Relaxed structures from a DFT study of SiH2I2 adsorbed on Ru(0001), with a quarter layer of O in hcp hollows (2×2)

They can include metastable forms and reference structures, such as a clean host or a free molecule. Learned potentials proposed many of the starting structures, and made any amorphous part.

A slab (H2I2O4Ru64Si), relaxed in r2SCAN+rVV10 with the first 32 atoms held:
73
Lattice="10.788 0 0 -5.394 9.3427 0 0 0 28" pbc="T T F"
Ru 0 1.557 5
Ru 2.697 1.557 5
Ru 5.394 1.557 5
Ru 8.091 1.557 5
Ru -1.349 3.893 5
Ru 1.349 3.893 5
Ru 4.045 3.893 5
Ru 6.743 3.893 5
Ru -2.697 6.229 5
Ru 0 6.229 5
Ru 2.697 6.229 5
Ru 5.394 6.229 5
Ru -4.045 8.564 5
Ru -1.349 8.564 5
Ru 1.349 8.564 5
Ru 4.045 8.564 5
Ru 1.349 0.779 7.126
Ru 4.045 0.779 7.126
Ru 6.743 0.779 7.126
Ru 9.44 0.779 7.126
Ru 0 3.114 7.126
Ru 2.697 3.114 7.126
Ru 5.394 3.114 7.126
Ru 8.091 3.114 7.126
Ru -1.349 5.45 7.126
Ru 1.349 5.45 7.126
Ru 4.045 5.45 7.126
Ru 6.743 5.45 7.126
Ru -2.697 7.786 7.126
Ru 0 7.786 7.126
Ru 2.697 7.786 7.126
Ru 5.394 7.786 7.126
Ru 0.009 1.556 9.2
Ru 5.401 1.566 9.228
Ru -2.699 6.223 9.221
Ru 0.001 6.196 9.249
Ru 2.7 6.227 9.231
Ru 1.372 8.576 9.25
Ru 2.705 1.527 9.265
Ru 8.106 1.524 9.274
Ru -1.326 3.888 9.259
Ru 1.329 3.902 9.256
Ru 4.062 3.911 9.271
Ru 6.728 3.914 9.271
Ru 5.398 6.198 9.277
Ru -4.024 8.572 9.269
Ru -1.374 8.578 9.256
Ru 4.025 8.584 9.263
Ru -0.006 7.784 11.246
Ru 1.427 0.734 11.347
Ru 6.763 0.732 11.347
Ru 2.692 3.112 11.262
Ru 8.089 3.117 11.316
Ru 0.014 3.191 11.339
Ru 5.381 3.18 11.333
Ru -1.242 5.397 11.323
Ru 1.241 5.399 11.334
Ru 5.39 7.79 11.302
Ru -2.68 7.894 11.341
Ru 2.663 7.855 11.335
Ru 3.956 0.738 11.356
Ru 9.374 0.739 11.42
Ru 4.087 5.403 11.42
Ru 6.686 5.418 11.413
O 0.093 1.585 12.515
O 5.343 1.567 12.505
O 2.554 6.239 12.49
O -2.555 6.26 12.463
Si 8.406 0.559 13.589
I 5.399 6.399 13.658
H 7.1 0.097 14.137
I 8.148 3.114 14.071
H 9.437 0.166 14.589

A slab (H2I2O4Ru64Si), relaxed in r2SCAN+rVV10 with the first 32 atoms held:
73
Lattice="10.788 0 0 -5.394 9.3427 0 0 0 28" pbc="T T F"
Ru 0 1.557 5
Ru 2.697 1.557 5
Ru 5.394 1.557 5
Ru 8.091 1.557 5
Ru -1.349 3.893 5
Ru 1.349 3.893 5
Ru 4.045 3.893 5
Ru 6.743 3.893 5
Ru -2.697 6.229 5
Ru 0 6.229 5
Ru 2.697 6.229 5
Ru 5.394 6.229 5
Ru -4.045 8.564 5
Ru -1.349 8.564 5
Ru 1.349 8.564 5
Ru 4.045 8.564 5
Ru 1.349 0.779 7.126
Ru 4.045 0.779 7.126
Ru 6.743 0.779 7.126
Ru 9.44 0.779 7.126
Ru 0 3.114 7.126
Ru 2.697 3.114 7.126
Ru 5.394 3.114 7.126
Ru 8.091 3.114 7.126
Ru -1.349 5.45 7.126
Ru 1.349 5.45 7.126
Ru 4.045 5.45 7.126
Ru 6.743 5.45 7.126
Ru -2.697 7.786 7.126
Ru 0 7.786 7.126
Ru 2.697 7.786 7.126
Ru 5.394 7.786 7.126
Ru 5.406 1.548 9.226
Ru 8.094 1.544 9.243
Ru 0.012 1.56 9.243
Ru -1.34 3.911 9.242
Ru 1.344 3.898 9.247
Ru -2.687 6.226 9.219
Ru 2.693 6.226 9.229
Ru -4.02 8.555 9.231
Ru 4.034 8.564 9.246
Ru 2.707 1.54 9.258
Ru 4.066 3.894 9.279
Ru 6.73 3.899 9.284
Ru 0.004 6.202 9.258
Ru 5.399 6.213 9.286
Ru -1.382 8.577 9.268
Ru 1.374 8.561 9.259
Ru 4.024 0.724 11.349
Ru 6.793 0.748 11.316
Ru 9.421 0.765 11.295
Ru 2.704 3.112 11.322
Ru 8.115 3.105 11.265
Ru -0.036 3.16 11.306
Ru -1.286 5.435 11.34
Ru 1.247 5.401 11.325
Ru 4.135 5.4 11.35
Ru 0.007 7.784 11.26
Ru 5.391 7.828 11.299
Ru 1.383 0.787 11.375
Ru 5.415 3.207 11.368
Ru 6.669 5.404 11.365
Ru -2.68 7.849 11.356
Ru 2.682 7.864 11.393
O 2.653 6.15 12.443
H 2.565 0.002 12.491
O 5.447 1.552 12.502
O -2.704 6.203 12.506
O -0.206 3.026 13.342
Si 0.946 1.893 13.434
I 4.084 8.651 13.6
I 3.07 3.313 14.055
H 0.889 1.118 14.703

A slab (H2I2O4Ru64Si), relaxed in rev-vdW-DF2 with the first 32 atoms held:
73
Lattice="10.8452 0 0 -5.4226 9.3922 0 0 0 28.1484" pbc="T T F"
Ru 0 1.565 5.027
Ru 2.711 1.565 5.027
Ru 5.423 1.565 5.027
Ru 8.134 1.565 5.027
Ru -1.356 3.914 5.027
Ru 1.356 3.914 5.027
Ru 4.066 3.914 5.027
Ru 6.779 3.914 5.027
Ru -2.711 6.262 5.027
Ru 0 6.262 5.027
Ru 2.711 6.262 5.027
Ru 5.423 6.262 5.027
Ru -4.066 8.609 5.027
Ru -1.356 8.609 5.027
Ru 1.356 8.609 5.027
Ru 4.066 8.609 5.027
Ru 1.356 0.783 7.164
Ru 4.066 0.783 7.164
Ru 6.779 0.783 7.164
Ru 9.49 0.783 7.164
Ru 0 3.131 7.164
Ru 2.711 3.131 7.164
Ru 5.423 3.131 7.164
Ru 8.134 3.131 7.164
Ru -1.356 5.479 7.164
Ru 1.356 5.479 7.164
Ru 4.066 5.479 7.164
Ru 6.779 5.479 7.164
Ru -2.711 7.827 7.164
Ru 0 7.827 7.164
Ru 2.711 7.827 7.164
Ru 5.423 7.827 7.164
Ru 2.715 1.539 9.309
Ru 8.133 1.54 9.306
Ru 0.007 1.561 9.272
Ru 5.427 1.561 9.268
Ru -1.334 3.927 9.305
Ru 1.34 3.929 9.306
Ru 4.091 3.922 9.324
Ru 6.759 3.925 9.318
Ru 0.005 6.236 9.323
Ru 5.427 6.236 9.324
Ru -2.705 6.259 9.268
Ru 2.717 6.258 9.264
Ru -4.043 8.619 9.309
Ru -1.379 8.623 9.318
Ru 1.38 8.618 9.324
Ru 4.045 8.615 9.306
Ru 2.702 3.125 11.328
Ru -0.002 7.828 11.333
Ru 5.424 7.839 11.328
Ru 1.425 0.743 11.419
Ru 3.981 0.741 11.42
Ru 6.857 0.725 11.419
Ru 9.429 0.73 11.391
Ru 8.158 3.118 11.358
Ru 0.016 3.211 11.39
Ru 5.414 3.216 11.421
Ru -1.265 5.441 11.419
Ru 1.279 5.433 11.419
Ru 4.15 5.431 11.425
Ru 6.7 5.444 11.421
Ru -2.717 7.923 11.42
Ru 2.713 7.916 11.419
O 5.415 1.546 12.542
O -2.698 6.278 12.542
O 2.707 6.265 12.546
O -0.021 1.578 12.713
I 8.405 2.976 14.03
H 10.71 0.137 14.61
Si -0.102 1.625 14.556
H 1.172 2.396 14.61
I -0.737 1.992 17.027

A slab (H2I2O4Ru64Si), relaxed in vdW-DF2 with the first 32 atoms held:
73
Lattice="11.1785 0 0 -5.5893 9.6809 0 0 0 29.0136" pbc="T T F"
Ru 0 1.613 5.181
Ru 2.795 1.613 5.181
Ru 5.589 1.613 5.181
Ru 8.384 1.613 5.181
Ru -1.398 4.034 5.181
Ru 1.398 4.034 5.181
Ru 4.191 4.034 5.181
Ru 6.987 4.034 5.181
Ru -2.795 6.455 5.181
Ru 0 6.455 5.181
Ru 2.795 6.455 5.181
Ru 5.589 6.455 5.181
Ru -4.191 8.874 5.181
Ru -1.398 8.874 5.181
Ru 1.398 8.874 5.181
Ru 4.191 8.874 5.181
Ru 1.398 0.807 7.384
Ru 4.191 0.807 7.384
Ru 6.987 0.807 7.384
Ru 9.782 0.807 7.384
Ru 0 3.227 7.384
Ru 2.795 3.227 7.384
Ru 5.589 3.227 7.384
Ru 8.384 3.227 7.384
Ru -1.398 5.647 7.384
Ru 1.398 5.647 7.384
Ru 4.191 5.647 7.384
Ru 6.987 5.647 7.384
Ru -2.795 8.068 7.384
Ru 0 8.068 7.384
Ru 2.795 8.068 7.384
Ru 5.589 8.068 7.384
Ru 2.81 6.446 9.546
Ru -0.001 1.614 9.557
Ru 2.798 1.591 9.575
Ru 5.594 1.616 9.554
Ru 8.389 1.586 9.605
Ru -1.371 4.043 9.605
Ru 1.371 4.05 9.591
Ru 4.216 4.031 9.602
Ru 6.964 4.047 9.61
Ru -2.795 6.449 9.554
Ru 0.011 6.421 9.604
Ru 5.604 6.435 9.602
Ru -4.171 8.882 9.575
Ru -1.422 8.889 9.583
Ru 1.432 8.882 9.605
Ru 4.165 8.889 9.591
Ru 4.074 0.743 11.746
Ru 1.466 0.767 11.729
Ru 2.781 3.216 11.657
Ru 8.394 3.221 11.705
Ru 4.264 5.606 11.747
Ru -0.002 8.069 11.657
Ru 5.592 8.086 11.657
Ru -2.799 8.202 11.747
Ru 7.1 0.722 11.763
Ru 9.724 0.76 11.764
Ru 0.012 3.299 11.765
Ru 5.563 3.302 11.827
Ru -1.267 5.592 11.763
Ru 1.318 5.587 11.776
Ru 6.909 5.633 11.827
Ru 2.807 8.166 11.776
O 5.56 1.453 12.857
O 2.787 6.458 12.894
O -2.671 6.56 12.858
O 0.037 1.591 13.273
I 7.117 3.959 14.183
Si 0.491 1.32 14.864
H 1.789 1.982 15.099
H -5.052 9.545 15.098
I -1.153 2.291 16.471

A slab (H2I2O4Ru64Si), relaxed in rev-vdW-DF2 with the first 32 atoms held:
73
Lattice="10.8452 0 0 -5.4226 9.3922 0 0 0 28.1484" pbc="T T F"
Ru 0 1.565 5.027
Ru 2.711 1.565 5.027
Ru 5.423 1.565 5.027
Ru 8.134 1.565 5.027
Ru -1.356 3.914 5.027
Ru 1.356 3.914 5.027
Ru 4.066 3.914 5.027
Ru 6.779 3.914 5.027
Ru -2.711 6.262 5.027
Ru 0 6.262 5.027
Ru 2.711 6.262 5.027
Ru 5.423 6.262 5.027
Ru -4.066 8.609 5.027
Ru -1.356 8.609 5.027
Ru 1.356 8.609 5.027
Ru 4.066 8.609 5.027
Ru 1.356 0.783 7.164
Ru 4.066 0.783 7.164
Ru 6.779 0.783 7.164
Ru 9.49 0.783 7.164
Ru 0 3.131 7.164
Ru 2.711 3.131 7.164
Ru 5.423 3.131 7.164
Ru 8.134 3.131 7.164
Ru -1.356 5.479 7.164
Ru 1.356 5.479 7.164
Ru 4.066 5.479 7.164
Ru 6.779 5.479 7.164
Ru -2.711 7.827 7.164
Ru 0 7.827 7.164
Ru 2.711 7.827 7.164
Ru 5.423 7.827 7.164
Ru 0.012 1.568 9.293
Ru 2.721 1.55 9.305
Ru 5.435 1.556 9.272
Ru 8.137 1.554 9.292
Ru -1.35 3.931 9.291
Ru 1.351 3.918 9.296
Ru 4.085 3.915 9.326
Ru 6.767 3.918 9.331
Ru 0.003 6.237 9.305
Ru 5.426 6.247 9.334
Ru -2.702 6.259 9.267
Ru 2.708 6.259 9.277
Ru -4.044 8.6 9.28
Ru -1.387 8.622 9.315
Ru 1.378 8.607 9.306
Ru 4.057 8.609 9.294
Ru 8.157 3.119 11.328
Ru 0.007 7.825 11.323
Ru 4.049 0.73 11.409
Ru 1.385 0.793 11.431
Ru 6.827 0.752 11.377
Ru 9.471 0.771 11.357
Ru 2.718 3.128 11.38
Ru -0.037 3.174 11.369
Ru 5.444 3.22 11.427
Ru 1.256 5.433 11.385
Ru 4.156 5.428 11.409
Ru 6.707 5.434 11.424
Ru -1.293 5.466 11.401
Ru -2.694 7.885 11.415
Ru 5.42 7.867 11.362
Ru 2.692 7.901 11.451
H 2.593 0.006 12.546
O 2.671 6.178 12.515
O 5.477 1.563 12.573
O -2.719 6.233 12.575
O -0.206 3.033 13.41
Si 0.935 1.868 13.512
I 4.112 8.686 13.661
I 3.078 3.307 14.112
H 0.866 1.108 14.802

A slab (H2I2O4Ru64Si), relaxed in vdW-DF2 with the first 32 atoms held:
73
Lattice="11.1785 0 0 -5.5893 9.6809 0 0 0 29.0136" pbc="T T F"
Ru 0 1.613 5.181
Ru 2.795 1.613 5.181
Ru 5.589 1.613 5.181
Ru 8.384 1.613 5.181
Ru -1.398 4.034 5.181
Ru 1.398 4.034 5.181
Ru 4.191 4.034 5.181
Ru 6.987 4.034 5.181
Ru -2.795 6.455 5.181
Ru 0 6.455 5.181
Ru 2.795 6.455 5.181
Ru 5.589 6.455 5.181
Ru -4.191 8.874 5.181
Ru -1.398 8.874 5.181
Ru 1.398 8.874 5.181
Ru 4.191 8.874 5.181
Ru 1.398 0.807 7.384
Ru 4.191 0.807 7.384
Ru 6.987 0.807 7.384
Ru 9.782 0.807 7.384
Ru 0 3.227 7.384
Ru 2.795 3.227 7.384
Ru 5.589 3.227 7.384
Ru 8.384 3.227 7.384
Ru -1.398 5.647 7.384
Ru 1.398 5.647 7.384
Ru 4.191 5.647 7.384
Ru 6.987 5.647 7.384
Ru -2.795 8.068 7.384
Ru 0 8.068 7.384
Ru 2.795 8.068 7.384
Ru 5.589 8.068 7.384
Ru -2.783 6.452 9.543
Ru 0.013 1.616 9.587
Ru 2.802 1.595 9.597
Ru 5.603 1.603 9.551
Ru 8.388 1.598 9.577
Ru 1.389 4.037 9.584
Ru 4.214 4.039 9.615
Ru 6.972 4.04 9.617
Ru -1.387 4.052 9.576
Ru 0.005 6.422 9.593
Ru 5.597 6.439 9.624
Ru 2.79 6.452 9.554
Ru -4.165 8.869 9.57
Ru -1.438 8.889 9.604
Ru 1.424 8.871 9.592
Ru 4.179 8.873 9.58
Ru 7.054 0.767 11.724
Ru 9.751 0.782 11.7
Ru 2.808 3.231 11.722
Ru 8.409 3.211 11.663
Ru -0.039 3.272 11.723
Ru 1.276 5.585 11.736
Ru 0.006 8.064 11.659
Ru 5.583 8.117 11.705
Ru 4.164 0.747 11.755
Ru 1.437 0.829 11.823
Ru 5.615 3.336 11.775
Ru -1.323 5.626 11.753
Ru 4.299 5.591 11.754
Ru 6.907 5.596 11.775
Ru -2.779 8.144 11.771
Ru 2.774 8.159 11.802
O 2.749 6.362 12.838
O 5.648 1.613 12.901
O -2.801 6.426 12.916
H -2.927 9.666 12.906
O -0.17 3.062 13.811
Si 0.981 1.912 13.97
I 4.213 8.92 14.161
I 3.157 3.397 14.619
H 0.887 1.162 15.25
